Relaxed structures from a DFT study of one H2 molecule in organosilicate glass (SiCOH) with CH2 as a quarter of its bridges (modelled as Si32C16O48H32)

They can include metastable forms, forms that only their symmetry keeps from distorting, and reference structures, such as a clean host or a free molecule. Many lattices were held, and may come from another functional. Learned potentials proposed many of the starting structures, and made any amorphous part.

A cell of the film with one added H2 (16 C, 34 H, 48 O and 32 Si atoms), relaxed in r2SCAN+rVV10:
130
Lattice="12.4767 0.0585 -0.1955 0.0595 11.8126 0.023 -0.1961 0.0232 11.8297" pbc="T T T"
Si 1.951 10.902 0.044
H 2.293 3.843 0.156
H 11.385 6.75 0.209
C 2.331 2.779 0.421
C 10.302 0.25 0.5
H 7.648 8.544 0.523
H 1.287 2.475 0.589
H 11.556 7.389 0.555
O 0.49 11.21 0.614
Si 6.718 6.276 0.704
H 9.406 11.565 0.736
H 10.167 1.304 0.773
H 8.893 7.369 0.93
H 7.452 3.93 0.988
H 2.458 5.888 1.013
O 5.179 6.746 1.109
C 7.864 7.678 1.166
O 2.958 10.726 1.296
O 5.351 11.786 1.265
Si 11.748 11.301 1.482
C 7.17 4.74 1.672
O 4.737 3.267 1.907
O 11.396 9.749 1.904
Si 3.223 2.685 2.042
H 11.938 5.014 2.042
C 2.509 6.25 2.047
H 1.94 7.191 2.071
Si 4.031 11.544 2.184
H 8.039 4.943 2.311
Si 4.276 6.637 2.471
O 3.32 1.15 2.596
Si 5.808 4.162 2.757
H 11.727 1.433 2.949
Si 7.855 8.273 2.919
C 12.229 0.457 2.952
H 0.824 0.607 3.027
O 2.373 3.561 3.113
C 12.346 4.958 3.059
O 6.632 9.311 3.193
Si 1.74 5.071 3.259
O 4.328 8.013 3.337
O 9.25 9.027 3.256
Si 10.861 9.085 3.289
H 12.148 3.935 3.421
O 4.973 5.441 3.356
O 11.504 7.614 3.475
O 4.404 10.67 3.475
Si 5.157 9.29 3.868
O 6.424 3.287 3.969
O 7.666 7.064 4.004
H 9.027 1.96 4.089
Si 11.46 6.137 4.19
O 9.875 5.726 4.376
O 11.317 10.035 4.508
H 9.774 3.456 4.629
Si 12.036 11.497 4.647
O 2.174 5.655 4.716
C 9.111 2.646 4.949
Si 8.553 6.308 5.142
Si 7.405 3.327 5.269
O 10.982 0.642 5.476
O 5.233 9.249 5.488
H 1.575 10.221 5.504
H 1.787 0.153 5.613
C 1.114 11.168 5.809
C 12.225 6.138 5.888
C 7.514 5.029 5.955
H 6.5 5.446 6.026
Si 9.871 1.531 6.223
Si 1.533 5.565 6.211
H 12.154 7.173 6.252
O 9.072 7.333 6.303
O 6.238 11.555 6.302
O 6.66 2.35 6.353
H 1.351 3.082 6.402
H 2.974 3.712 6.64
H 11.586 5.538 6.552
Si 6.033 9.993 6.676
O 8.631 0.608 6.753
C 1.917 3.874 6.91
O 7.489 9.317 6.854
Si 7.049 0.919 6.969
H 7.889 4.931 6.985
O 2.315 6.661 7.128
H 5.038 6.918 7.283
O 10.613 2.22 7.517
Si 8.462 8.215 7.524
O 11.657 10.51 7.585
Si 0.652 11.157 7.58
O 0.464 0.899 8.029
H 5.081 5.314 7.996
O 5.207 9.872 8.075
C 4.901 6.374 8.233
O 9.69 8.888 8.31
Si 11.871 1.962 8.526
O 7.6 7.283 8.538
H -0.061 7.513 8.528
O 1.694 10.326 8.513
O 6.726 0.974 8.559
Si 3.089 6.608 8.569
Si 1.721 3.715 8.743
Si 11.088 9.55 8.777
O 0.138 3.319 9.02
O 2.845 8.064 9.256
C -0.078 8.244 9.347
O 2.621 2.509 9.395
Si 6.231 6.949 9.398
Si 1.589 9.048 9.521
C 2.238 5.297 9.599
Si 5.733 9.849 9.616
O 7.271 10.426 9.627
O 9.023 0.571 9.731
Si 7.482 0.213 9.768
O 11.432 1.313 9.951
H 1.344 5.788 10.011
H 12.162 7.76 10.073
O 5.758 8.337 10.144
O 10.859 10.487 10.094
Si 10.395 0.189 10.511
H 2.879 5.056 10.457
H 7.616 5.35 10.601
O 4.899 10.816 10.62
H 5.934 4.883 10.673
C 6.604 5.754 10.746
Si 2.799 1.809 10.842
O 2.106 0.343 10.888
O 4.394 1.58 11.061
O 1.747 9.554 11.051
O 6.826 0.656 11.189
Si 5.274 0.306 11.497

A cell of the film with one added H2 (16 C, 34 H, 48 O and 32 Si atoms), relaxed in r2SCAN+rVV10:
130
Lattice="12.4767 0.0585 -0.1955 0.0595 11.8126 0.023 -0.1961 0.0232 11.8297" pbc="T T T"
Si 1.971 10.897 0.038
H 2.311 3.843 0.135
C 2.352 2.78 0.403
C 10.324 0.249 0.49
H 7.655 8.541 0.487
H 1.31 2.473 0.574
O 0.509 11.219 0.596
Si 6.739 6.269 0.665
H 9.426 11.568 0.728
H 10.192 1.304 0.763
H 7.468 3.921 0.945
H 8.912 7.373 0.877
H 2.488 5.881 0.998
O 5.203 6.741 1.08
C 7.882 7.673 1.123
O 5.367 11.771 1.239
O 2.97 10.71 1.295
Si 11.772 11.299 1.47
C 7.194 4.732 1.631
O 4.765 3.256 1.889
O 11.429 9.745 1.888
Si 3.248 2.682 2.022
H 11.979 5.048 1.998
C 2.54 6.245 2.031
H 1.972 7.185 2.056
Si 4.051 11.535 2.165
H 8.069 4.934 2.262
Si 4.308 6.631 2.448
O 3.338 1.144 2.565
Si 5.841 4.155 2.729
C 12.256 0.449 2.942
H 11.758 1.427 2.943
Si 7.879 8.259 2.881
H 0.852 0.595 3.018
C 12.373 4.96 3.019
O 2.405 3.556 3.102
Si 1.768 5.067 3.242
O 9.284 8.989 3.219
O 6.665 9.307 3.159
H 12.161 3.931 3.349
O 5.007 5.434 3.329
O 4.365 8.008 3.313
Si 10.893 9.073 3.268
O 11.556 7.613 3.472
O 4.436 10.668 3.458
Si 5.193 9.287 3.841
O 6.468 3.283 3.938
O 7.676 7.051 3.965
H 9.071 1.963 4.066
Si 11.486 6.127 4.164
O 9.894 5.733 4.329
O 11.318 10.032 4.49
H 9.815 3.455 4.619
Si 12.057 11.484 4.635
O 2.191 5.651 4.703
C 9.149 2.644 4.931
Si 8.575 6.308 5.103
H 3.594 1.708 5.245
Si 7.442 3.325 5.242
O 11.017 0.638 5.468
O 5.271 9.247 5.461
H 1.575 10.177 5.499
H 1.817 0.105 5.6
H 4.071 1.34 5.682
C 1.129 11.135 5.797
C 7.548 5.027 5.927
C 12.226 6.074 5.872
H 6.532 5.439 6.006
Si 9.902 1.527 6.208
Si 1.547 5.552 6.197
O 6.696 2.351 6.328
H 12.099 7.079 6.299
O 9.092 7.34 6.26
O 6.264 11.56 6.28
H 1.418 3.067 6.379
H 11.606 5.404 6.486
H 3.021 3.73 6.644
Si 6.064 9.996 6.65
O 8.66 0.605 6.735
O 7.523 9.33 6.831
Si 7.08 0.922 6.949
C 1.958 3.871 6.898
H 7.93 4.931 6.954
O 2.306 6.663 7.117
H 5.038 6.928 7.252
O 10.638 2.219 7.502
Si 8.483 8.21 7.491
O 11.671 10.494 7.578
Si 0.666 11.139 7.567
O 0.483 0.883 8.009
H 5.088 5.32 7.956
O 5.234 9.874 8.046
C 4.907 6.378 8.199
O 9.709 8.866 8.295
O 6.75 0.979 8.538
Si 11.897 1.951 8.509
O 7.609 7.275 8.491
O 1.702 10.311 8.509
Si 3.096 6.604 8.551
H -0.061 7.481 8.568
Si 1.748 3.704 8.727
Si 11.098 9.54 8.771
O 0.165 3.308 8.999
O 2.854 8.053 9.251
O 2.643 2.495 9.38
Si 6.244 6.947 9.36
C -0.072 8.235 9.366
Si 1.6 9.038 9.522
C 2.261 5.286 9.583
Si 5.758 9.851 9.587
O 7.295 10.431 9.604
O 9.044 0.585 9.722
Si 7.504 0.219 9.75
O 11.458 1.303 9.934
H 1.367 5.771 10.003
H 12.166 7.776 10.109
O 5.783 8.337 10.11
O 10.858 10.482 10.082
H 2.91 5.048 10.436
Si 10.413 0.188 10.5
H 5.949 4.878 10.632
H 7.631 5.345 10.558
O 4.92 10.816 10.59
C 6.619 5.75 10.706
Si 2.823 1.805 10.829
O 2.14 0.335 10.883
O 4.419 1.582 11.046
O 1.765 9.547 11.049
O 6.845 0.655 11.17
Si 5.293 0.302 11.475

A cell of the film with one added H2 (16 C, 34 H, 48 O and 32 Si atoms), relaxed in r2SCAN+rVV10:
130
Lattice="12.4767 0.0585 -0.1955 0.0595 11.8126 0.023 -0.1961 0.0232 11.8297" pbc="T T T"
Si 1.913 10.917 0.064
H 2.248 3.847 0.175
C 2.295 2.784 0.439
C 10.26 0.258 0.521
H 7.627 8.55 0.509
H 1.253 2.473 0.61
O 0.457 11.243 0.638
Si 6.687 6.286 0.693
H 10.113 1.31 0.797
H 9.368 11.564 0.758
H 8.869 7.371 0.917
H 7.409 3.936 0.961
H 2.437 5.891 1.027
O 5.154 6.762 1.115
C 7.84 7.683 1.152
O 2.926 10.736 1.311
O 5.316 11.802 1.275
Si 11.713 11.321 1.504
C 7.138 4.744 1.651
O 4.708 3.265 1.923
O 11.375 9.768 1.927
H 11.919 5.088 2.024
Si 3.19 2.692 2.06
C 2.488 6.259 2.059
H 1.924 7.203 2.078
Si 3.999 11.554 2.198
H 8.015 4.939 2.282
Si 4.256 6.643 2.48
O 3.284 1.158 2.617
Si 5.789 4.166 2.753
Si 7.824 8.275 2.906
C 12.183 0.481 2.975
H 11.669 1.45 2.975
C 12.313 4.989 3.045
H 0.776 0.645 3.053
O 2.341 3.574 3.127
O 6.602 9.314 3.179
H 7.4 0.535 3.308
Si 1.709 5.086 3.269
O 9.223 9.018 3.254
Si 10.834 9.1 3.307
H 12.094 3.959 3.367
O 4.955 5.443 3.357
O 4.305 8.014 3.353
O 11.497 7.641 3.514
O 4.378 10.675 3.483
H 7.776 11.736 3.617
Si 5.134 9.297 3.871
O 6.431 3.296 3.957
O 7.619 7.07 3.99
H 9.088 2.074 4.093
Si 11.428 6.151 4.197
O 9.836 5.76 4.363
O 11.256 10.062 4.527
O 2.133 5.665 4.732
Si 11.994 11.516 4.669
H 9.775 3.545 4.758
C 9.114 2.706 4.994
Si 8.512 6.332 5.134
Si 7.387 3.351 5.275
O 10.954 0.666 5.507
O 5.217 9.263 5.492
H 1.524 10.221 5.521
H 1.751 0.151 5.632
C 1.071 11.172 5.827
C 12.169 6.087 5.905
C 7.473 5.058 5.954
H 6.457 5.472 6.012
Si 9.841 1.553 6.25
Si 1.49 5.563 6.226
H 12.042 7.089 6.337
O 9.029 7.365 6.29
O 6.194 11.582 6.312
O 6.631 2.375 6.352
H 1.334 3.083 6.413
H 11.549 5.414 6.515
H 2.953 3.722 6.661
Si 6.001 10.019 6.683
O 8.594 0.628 6.758
C 1.894 3.877 6.926
O 7.463 9.357 6.864
Si 7.013 0.945 6.973
H 7.839 4.968 6.988
O 2.249 6.673 7.147
H 4.977 6.953 7.283
Si 8.422 8.235 7.521
O 10.574 2.23 7.553
O 11.613 10.509 7.603
Si 0.607 11.158 7.599
H 5.032 5.342 7.981
O 0.422 0.899 8.053
O 5.172 9.892 8.079
C 4.848 6.399 8.229
O 9.65 8.888 8.326
H 12.356 7.557 8.397
O 7.549 7.298 8.52
O 1.644 10.324 8.534
O 6.695 1.004 8.565
Si 11.837 1.968 8.553
Si 3.038 6.62 8.582
Si 1.69 3.719 8.758
Si 11.041 9.558 8.799
O 0.108 3.325 9.037
C 12.345 8.309 9.197
O 2.792 8.068 9.282
O 2.588 2.514 9.411
Si 6.185 6.969 9.389
Si 1.539 9.054 9.55
C 2.203 5.301 9.614
Si 5.699 9.87 9.62
O 7.235 10.451 9.631
O 8.988 0.6 9.748
Si 7.447 0.239 9.776
O 11.401 1.324 9.981
H 1.307 5.787 10.031
H 12.105 7.791 10.134
O 5.724 8.356 10.143
O 10.808 10.502 10.11
Si 10.353 0.204 10.533
H 2.849 5.062 10.468
H 7.574 5.367 10.582
O 4.865 10.832 10.629
H 5.893 4.898 10.659
C 6.562 5.77 10.733
O 2.077 0.35 10.902
Si 2.765 1.818 10.858
O 4.361 1.596 11.074
O 1.698 9.565 11.077
O 6.789 0.676 11.198
Si 5.24 0.321 11.508

A cell of the film with one added H2 (16 C, 34 H, 48 O and 32 Si atoms), relaxed in r2SCAN+rVV10:
130
Lattice="12.0024 0.1335 0.069 0.1336 11.9619 -0.0575 0.0689 -0.0571 11.9627" pbc="T T T"
H 1.143 5.512 0.097
Si 3.201 9.635 0.073
H 7.182 0.171 0.158
C 4.738 8.63 0.35
H 4.37 7.588 0.394
O 10.421 10.014 0.45
O 5.253 2.775 0.618
C 8.252 11.798 0.561
H 8.767 0.72 0.707
O 6.353 5.021 1.461
Si 10.421 6.499 1.521
O 7.122 7.542 1.463
O 2.344 9.798 1.453
H 9.103 4.466 1.73
Si 5.944 8.66 1.752
Si 5.699 3.604 1.913
O 11.891 6.003 2.022
Si 10.455 9.582 2.002
O 10.233 7.992 2.126
O 6.647 10.088 2.07
C 9.082 5.453 2.209
Si 7.358 6.09 2.178
Si 7.907 11.117 2.237
O 11.888 10.013 2.595
O 6.8 2.739 2.705
Si 1.414 9.382 2.72
O 2.311 5.36 2.794
O 9.234 10.324 2.776
O 4.432 3.843 2.871
O 1.397 7.788 2.992
Si 0.971 6.226 3.116
O 5.162 8.169 3.106
H 9.298 5.301 3.275
O 7.431 0.279 3.406
O 6.868 6.264 3.74
H 4.236 11.783 3.686
Si 3.473 4.77 3.775
Si 7.172 1.79 3.965
O 1.96 10.152 4.02
H 9.168 3.139 4.051
Si 5.537 7.052 4.231
H 5.306 10.505 4.216
O 4.319 6.012 4.408
H 11.457 5.09 4.522
C 4.549 11.211 4.574
H 2.226 2.935 4.722
C 0.239 5.673 4.741
C 8.623 2.548 4.799
O 5.893 1.666 4.97
H 9.307 1.734 5.08
C 2.682 3.845 5.139
Si 3.061 10.297 5.182
H 11.736 6.641 5.313
O 5.842 7.77 5.652
O 3.443 8.81 5.726
Si 5.173 0.467 5.787
H 3.424 3.513 5.877
H 11.904 9.249 5.94
Si 1.345 4.82 5.974
H 9.645 5.643 6.022
H 7.91 5.899 6.173
Si 8.496 3.483 6.439
H 0.301 8.735 6.374
O 2.393 11.116 6.423
C 8.754 5.324 6.579
O 4.002 1.123 6.725
Si 4.687 8.327 6.65
O 6.392 11.75 6.755
O 1.979 5.993 6.896
H 11.06 0.271 7.004
O 0.507 3.81 6.956
H 6.107 3.62 7.14
O 9.79 2.876 7.247
H 9.502 11.859 7.28
Si 2.71 0.403 7.406
O 1.469 1.414 7.43
H 6.768 1.996 7.371
C 6.996 3.064 7.462
O 5.174 9.57 7.544
O 4.216 7.147 7.627
C 10.321 0.186 7.812
O 7.732 9.911 8.049
Si 6.309 10.652 7.959
Si 0.865 2.741 8.123
Si 2.723 6.747 8.098
H 11.333 6.272 8.234
Si 8.953 5.862 8.378
O 8.389 7.392 8.445
H 1.191 10.564 8.429
Si 10.093 1.903 8.511
O 1.87 8.062 8.483
O 10.192 9.355 8.553
O 3.21 11.841 8.833
H 10.949 4.704 8.884
Si 8.671 8.902 8.915
C 10.714 5.77 8.998
Si 10.844 10.812 8.968
O 11.558 2.454 9.052
O 1.992 3.347 9.101
Si 7.402 3.403 9.232
O 8.005 4.925 9.338
C 0.602 10.377 9.332
O 2.903 5.814 9.386
C 5.92 11.394 9.605
H 6.424 0.322 9.758
C 8.741 2.205 9.784
Si 1.196 8.703 9.828
H 8.31 1.237 10.061
O 6.042 3.298 10.14
H 0.91 11.131 10.066
Si 4.215 11.914 10.11
Si 2.34 4.521 10.174
O 10.019 11.347 10.289
O 12.075 7.808 10.448
H 6.296 10.69 10.357
O 4.138 1.493 10.633
Si 11.498 6.289 10.609
H 9.211 2.585 10.704
C 8.38 9.08 10.738
O 2.347 8.775 10.976
H 7.309 9.055 10.954
Si 4.785 2.899 11.068
O 3.6 3.999 11.063
C 0.849 4.987 11.135
H 8.789 8.178 11.214
H 5.362 8.606 11.363
O 3.64 11.02 11.351
H 0.35 4.062 11.463
Si 9.275 10.534 11.479
O 10.429 6.378 11.863

A cell of the film with one added H2 (16 C, 34 H, 48 O and 32 Si atoms), relaxed in r2SCAN+rVV10:
130
Lattice="12.0024 0.1335 0.069 0.1336 11.9619 -0.0575 0.0689 -0.0571 11.9627" pbc="T T T"
H 7.169 0.153 0.147
H 1.146 5.51 0.101
Si 3.195 9.659 0.085
H 4.369 7.613 0.374
C 4.73 8.657 0.356
O 10.421 10.018 0.444
O 5.25 2.773 0.617
C 8.241 11.786 0.55
H 8.753 0.711 0.688
O 6.34 5.022 1.459
Si 10.418 6.497 1.514
O 7.109 7.545 1.455
O 2.34 9.823 1.466
H 9.091 4.47 1.699
Si 5.934 8.665 1.755
Si 5.691 3.604 1.913
O 11.882 5.997 2.027
Si 10.451 9.583 1.996
O 10.229 7.992 2.115
O 6.641 10.089 2.079
C 9.072 5.451 2.189
Si 7.349 6.092 2.168
Si 7.903 11.115 2.232
O 11.882 10.014 2.594
O 6.795 2.744 2.708
Si 1.407 9.387 2.723
O 2.305 5.359 2.796
O 9.23 10.323 2.769
O 4.423 3.838 2.871
O 1.396 7.79 2.975
Si 0.967 6.229 3.114
O 5.157 8.169 3.109
H 9.287 5.285 3.254
O 7.432 0.282 3.397
O 6.87 6.267 3.733
H 4.219 11.794 3.693
Si 3.469 4.77 3.775
Si 7.17 1.79 3.962
O 1.941 10.139 4.039
H 9.171 3.131 4.05
Si 5.538 7.05 4.229
H 5.293 10.511 4.203
O 4.32 6.01 4.406
H 11.438 5.133 4.542
C 4.538 11.214 4.572
H 2.224 2.939 4.734
C 0.241 5.697 4.749
C 8.624 2.542 4.798
O 5.895 1.659 4.971
H 9.305 1.725 5.079
C 2.68 3.852 5.145
Si 3.056 10.294 5.187
H 11.762 6.677 5.327
O 5.845 7.765 5.651
O 3.45 8.809 5.726
Si 5.17 0.464 5.789
H 3.422 3.525 5.884
Si 1.34 4.825 5.977
H 9.657 5.626 6.003
H 7.925 5.898 6.164
Si 8.498 3.479 6.436
O 2.391 11.113 6.431
C 8.766 5.318 6.566
Si 4.69 8.319 6.65
O 3.999 1.124 6.724
O 6.384 11.744 6.759
O 0.5 3.803 6.945
O 1.962 5.99 6.916
H 11.069 0.274 7.002
H 6.113 3.633 7.147
O 9.792 2.874 7.245
H 9.509 11.865 7.274
Si 2.711 0.401 7.41
O 1.471 1.413 7.439
H 6.76 2.003 7.373
C 6.999 3.068 7.464
O 5.18 9.556 7.55
O 4.213 7.133 7.616
C 10.328 0.189 7.808
O 7.739 9.909 8.043
Si 6.311 10.642 7.961
Si 0.865 2.745 8.119
Si 2.719 6.755 8.102
H 11.36 6.278 8.229
Si 8.978 5.859 8.363
O 8.407 7.386 8.424
H 1.196 10.581 8.443
Si 10.098 1.902 8.51
O 1.885 8.081 8.488
O 10.202 9.356 8.533
O 3.217 11.836 8.835
H 10.972 4.708 8.874
Si 8.682 8.897 8.9
C 10.737 5.774 8.987
Si 10.845 10.813 8.963
O 11.561 2.46 9.053
O 1.994 3.364 9.089
Si 7.417 3.404 9.232
O 8.043 4.917 9.332
C 0.6 10.386 9.34
O 2.904 5.831 9.398
C 5.92 11.365 9.616
H 6.449 0.271 9.8
C 8.746 2.197 9.782
Si 1.201 8.715 9.832
H 8.31 1.228 10.048
H 5.458 6.567 10.02
H 0.899 11.138 10.08
Si 4.223 11.916 10.111
O 6.064 3.319 10.151
Si 2.345 4.527 10.174
H 6.155 6.442 10.253
O 10.008 11.34 10.278
O 12.086 7.81 10.447
H 6.268 10.631 10.352
O 4.165 1.502 10.606
Si 11.51 6.291 10.604
H 9.212 2.568 10.707
C 8.395 9.06 10.725
H 7.324 9.009 10.942
O 2.344 8.798 10.988
Si 4.799 2.907 11.062
O 3.608 4.001 11.054
C 0.854 4.987 11.137
H 8.822 8.163 11.195
H 5.358 8.652 11.374
O 3.634 11.047 11.364
H 0.353 4.061 11.46
Si 9.27 10.523 11.47
O 10.436 6.378 11.855

A cell of the film with one added H2 (16 C, 34 H, 48 O and 32 Si atoms), relaxed in r2SCAN+rVV10:
130
Lattice="12.0024 0.1335 0.069 0.1336 11.9619 -0.0575 0.0689 -0.0571 11.9627" pbc="T T T"
H 1.144 5.517 0.098
Si 3.201 9.645 0.084
H 7.18 0.165 0.154
H 4.364 7.593 0.399
C 4.735 8.633 0.354
O 10.419 10.007 0.445
O 5.25 2.774 0.626
C 8.251 11.792 0.557
H 8.766 0.714 0.699
O 6.347 5.022 1.468
Si 10.423 6.495 1.525
O 7.12 7.542 1.462
O 2.36 9.828 1.472
H 9.1 4.465 1.727
Si 5.943 8.66 1.754
Si 5.699 3.604 1.919
H 2.774 1.609 2.024
O 11.888 5.993 2.032
Si 10.457 9.58 1.999
H 2.319 1.022 2.089
O 10.238 7.989 2.13
O 6.648 10.086 2.072
C 9.08 5.451 2.208
Si 7.356 6.09 2.18
Si 7.908 11.115 2.235
O 11.892 10.015 2.585
O 6.804 2.741 2.708
Si 1.416 9.386 2.721
O 2.311 5.355 2.798
O 9.237 10.323 2.773
O 4.432 3.837 2.88
O 1.407 7.789 2.965
Si 0.976 6.229 3.115
O 5.163 8.17 3.109
H 9.295 5.295 3.275
O 7.433 0.278 3.402
O 6.871 6.268 3.742
H 4.222 11.78 3.688
Si 3.474 4.769 3.781
Si 7.172 1.787 3.965
O 1.942 10.135 4.042
H 9.178 3.121 4.061
Si 5.539 7.053 4.233
H 5.296 10.501 4.213
O 4.322 6.012 4.409
H 11.441 5.154 4.556
C 4.539 11.208 4.573
H 2.223 2.942 4.734
C 8.622 2.538 4.807
C 0.252 5.71 4.757
O 5.889 1.661 4.965
H 9.297 1.718 5.096
C 2.682 3.851 5.149
Si 3.056 10.293 5.191
H 11.786 6.698 5.333
O 5.845 7.77 5.655
O 3.446 8.808 5.736
Si 5.169 0.464 5.783
H 3.423 3.519 5.887
Si 1.35 4.833 5.983
H 9.641 5.635 6.012
H 7.907 5.895 6.171
Si 8.494 3.479 6.442
O 2.389 11.115 6.431
C 8.751 5.32 6.574
O 4 1.123 6.722
Si 4.692 8.325 6.656
O 6.39 11.749 6.749
O 1.987 5.995 6.916
H 11.062 0.282 7.007
O 0.506 3.818 6.957
H 6.105 3.615 7.146
O 9.791 2.88 7.251
H 9.505 11.866 7.286
Si 2.709 0.406 7.407
O 1.47 1.421 7.429
H 6.767 1.992 7.379
C 6.995 3.059 7.469
O 5.18 9.569 7.549
O 4.228 7.143 7.634
C 10.325 0.194 7.816
O 7.739 9.916 8.043
Si 6.313 10.654 7.956
Si 0.867 2.749 8.123
Si 2.735 6.752 8.113
H 11.342 6.247 8.237
Si 8.955 5.862 8.372
O 8.4 7.396 8.428
H 1.198 10.567 8.44
Si 10.096 1.909 8.517
O 1.894 8.073 8.501
O 10.2 9.362 8.538
O 3.211 11.848 8.835
H 10.937 4.691 8.902
Si 8.68 8.905 8.903
C 10.712 5.761 9.002
Si 10.849 10.817 8.968
O 11.563 2.461 9.054
O 1.997 3.355 9.1
Si 7.403 3.408 9.237
O 8 4.932 9.332
C 0.604 10.38 9.34
O 2.914 5.819 9.401
C 5.924 11.396 9.603
H 6.429 0.324 9.758
C 8.747 2.216 9.792
Si 1.197 8.707 9.838
H 8.317 1.249 10.076
H 0.91 11.135 10.075
Si 4.22 11.916 10.11
O 6.047 3.305 10.151
Si 2.344 4.523 10.18
O 10.017 11.345 10.287
O 12.073 7.806 10.44
H 6.3 10.691 10.353
O 4.146 1.494 10.634
Si 11.498 6.288 10.609
H 9.218 2.603 10.708
C 8.385 9.074 10.726
H 7.313 9.045 10.936
O 2.329 8.782 11.007
Si 4.788 2.9 11.074
O 3.599 3.997 11.071
C 0.85 4.988 11.137
H 8.794 8.171 11.202
O 3.645 11.022 11.349
H 5.357 8.607 11.366
H 0.353 4.063 11.468
Si 9.274 10.528 11.474
O 10.433 6.378 11.867

A cell of the film with one added H2 (16 C, 34 H, 48 O and 32 Si atoms), relaxed in r2SCAN+rVV10:
130
Lattice="12.0024 0.1335 0.069 0.1336 11.9619 -0.0575 0.0689 -0.0571 11.9627" pbc="T T T"
H 1.137 5.51 0.092
Si 3.203 9.639 0.086
H 7.179 0.16 0.151
C 4.74 8.628 0.343
H 4.373 7.586 0.382
O 10.413 9.993 0.436
O 5.248 2.774 0.626
C 8.251 11.789 0.552
H 8.767 0.711 0.691
O 6.344 5.021 1.47
Si 10.426 6.489 1.52
O 7.125 7.537 1.454
O 2.376 9.822 1.483
H 9.098 4.46 1.707
Si 5.948 8.655 1.743
Si 5.698 3.601 1.921
O 11.89 5.984 2.027
Si 10.457 9.572 1.991
O 10.239 7.981 2.129
O 6.651 10.082 2.063
C 9.081 5.442 2.197
Si 7.36 6.087 2.175
Si 7.911 11.111 2.23
O 11.895 10.008 2.568
O 6.807 2.737 2.704
Si 1.417 9.379 2.719
O 2.314 5.348 2.8
O 9.24 10.32 2.767
O 4.436 3.832 2.889
O 1.406 7.781 2.962
Si 0.976 6.221 3.111
O 5.167 8.169 3.099
H 9.297 5.274 3.262
O 7.432 0.272 3.398
O 6.88 6.272 3.738
H 4.182 11.803 3.691
Si 3.48 4.771 3.784
Si 7.171 1.782 3.962
O 1.925 10.124 4.049
H 9.189 3.101 4.066
Si 5.545 7.056 4.226
H 5.27 10.519 4.175
H 11.912 1.674 4.287
O 4.328 6.017 4.404
H 11.446 5.136 4.549
C 4.518 11.217 4.561
C 8.62 2.526 4.808
H 2.248 2.943 4.762
C 0.25 5.701 4.75
O 5.886 1.657 4.96
H 12.02 1.841 5.006
H 9.286 1.703 5.105
C 2.695 3.863 5.163
Si 3.046 10.291 5.19
H 11.775 6.687 5.322
O 5.849 7.777 5.646
O 3.448 8.81 5.731
Si 5.161 0.461 5.775
H 3.44 3.551 5.906
Si 1.348 4.836 5.984
H 9.633 5.628 6.008
H 7.899 5.885 6.165
Si 8.493 3.471 6.44
O 2.384 11.112 6.433
C 8.744 5.313 6.57
O 3.996 1.122 6.718
Si 4.693 8.321 6.65
O 6.379 11.736 6.737
O 1.964 6.003 6.924
H 11.066 0.279 7.006
O 0.504 3.813 6.951
H 6.104 3.598 7.144
O 9.793 2.878 7.25
H 9.509 11.865 7.281
Si 2.705 0.405 7.406
O 1.466 1.42 7.425
H 6.773 1.978 7.38
C 6.996 3.047 7.468
O 4.228 7.129 7.615
O 5.177 9.557 7.556
C 10.328 0.192 7.814
O 7.737 9.916 8.036
Si 6.308 10.649 7.951
Si 0.867 2.749 8.121
Si 2.736 6.754 8.11
H 11.334 6.237 8.229
Si 8.948 5.858 8.367
O 8.397 7.393 8.42
H 1.199 10.57 8.445
Si 10.098 1.907 8.516
O 1.915 8.085 8.506
O 10.198 9.36 8.532
O 3.207 11.851 8.835
H 10.927 4.684 8.898
Si 8.677 8.903 8.895
C 10.705 5.754 8.997
Si 10.848 10.813 8.966
O 11.564 2.46 9.054
O 2.001 3.356 9.091
Si 7.401 3.402 9.236
O 7.991 4.93 9.328
C 0.602 10.379 9.343
O 2.917 5.82 9.399
C 5.921 11.395 9.596
H 6.427 0.323 9.751
C 8.75 2.215 9.792
Si 1.199 8.706 9.838
H 8.322 1.249 10.079
O 6.046 3.296 10.15
H 0.903 11.133 10.08
Si 4.218 11.913 10.108
Si 2.346 4.523 10.174
H 6.297 10.689 10.346
O 10.014 11.341 10.284
O 12.073 7.799 10.421
O 4.143 1.489 10.64
Si 11.496 6.284 10.6
H 9.221 2.605 10.707
C 8.38 9.071 10.717
H 7.306 9.043 10.924
O 2.316 8.777 11.021
Si 4.787 2.896 11.075
O 3.6 3.994 11.066
C 0.848 4.984 11.128
H 8.785 8.167 11.194
O 3.643 11.014 11.345
H 5.36 8.612 11.355
H 0.351 4.057 11.454
Si 9.269 10.522 11.468
O 10.436 6.377 11.862
